Relaxed structures: AlSb/Al0.1875Ga0.8125Sb on AlSb(001)

Each layer is strained to the substrate's lattice, and an alloy is one quasirandom cell.

A superlattice of the two layers (Al28Ga20Sb48), relaxed in r2SCAN:
96
Lattice="8.7186 0 0 0 8.7186 0 0 0 36.7461" pbc="T T T"
Al 0 0 0.773
Al 4.359 0 0.775
Al 0 4.359 0.774
Al 4.359 4.359 0.778
Sb 2.179 0 2.316
Sb 6.54 0 2.316
Sb 2.178 4.359 2.317
Sb 6.54 4.359 2.317
Al 2.179 2.179 3.858
Al 6.539 2.179 3.858
Al 2.179 6.539 3.858
Al 6.539 6.539 3.858
Sb 0 2.179 5.399
Sb 4.359 2.18 5.399
Sb 0 6.539 5.399
Sb 4.359 6.539 5.399
Al 0 0 6.941
Al 4.359 0 6.94
Al 0 4.359 6.94
Al 4.359 4.359 6.94
Sb 2.18 0 8.481
Sb 6.539 0 8.481
Sb 2.18 4.359 8.481
Sb 6.539 4.359 8.481
Al 2.18 2.179 10.022
Al 6.539 2.179 10.022
Al 2.18 6.539 10.022
Al 6.539 6.539 10.022
Sb 0 2.18 11.563
Sb 4.359 2.179 11.563
Sb 0 6.539 11.563
Sb 4.359 6.539 11.563
Al 0 0 13.105
Al 4.359 0 13.105
Al 0 4.359 13.104
Al 4.359 4.359 13.102
Sb 2.18 0 14.646
Sb 6.539 0 14.646
Sb 2.181 4.359 14.643
Sb 6.537 4.359 14.643
Al 2.181 2.182 16.185
Al 6.538 2.182 16.185
Al 2.181 6.537 16.185
Al 6.538 6.537 16.185
Sb 0 2.186 17.72
Sb 4.359 2.18 17.724
Sb 0 6.533 17.72
Sb 4.359 6.539 17.724
Ga 4.359 0 19.248
Ga 0 4.359 19.25
Ga 4.359 4.359 19.247
Al 0 0 19.251
Sb 2.191 0 20.774
Sb 6.528 0 20.774
Sb 2.183 4.359 20.767
Sb 6.535 4.359 20.767
Ga 2.187 2.181 22.288
Ga 6.531 2.181 22.288
Ga 2.187 6.537 22.288
Ga 6.531 6.537 22.288
Sb 0 2.18 23.799
Sb 4.359 2.182 23.818
Sb 0 6.539 23.799
Sb 4.359 6.536 23.818
Al 0 0 25.332
Ga 4.359 0 25.337
Al 0 4.359 25.332
Ga 4.359 4.359 25.337
Sb 2.188 0 26.863
Sb 6.531 0 26.863
Sb 2.19 4.359 26.86
Sb 6.529 4.359 26.86
Ga 2.188 2.183 28.381
Ga 6.531 2.183 28.381
Ga 2.188 6.536 28.381
Ga 6.531 6.536 28.381
Sb 0 2.187 29.891
Sb 4.359 2.18 29.907
Sb 0 6.532 29.891
Sb 4.359 6.539 29.907
Al 0 0 31.419
Ga 4.359 0 31.423
Ga 0 4.359 31.415
Ga 4.359 4.359 31.422
Sb 2.188 0 32.946
Sb 6.531 0 32.946
Sb 2.179 4.359 32.938
Sb 6.539 4.359 32.938
Ga 2.182 2.182 34.46
Ga 6.536 2.182 34.46
Ga 2.182 6.537 34.46
Ga 6.536 6.537 34.46
Sb 0 2.18 35.981
Sb 4.359 2.183 35.987
Sb 0 6.539 35.981
Sb 4.359 6.536 35.986
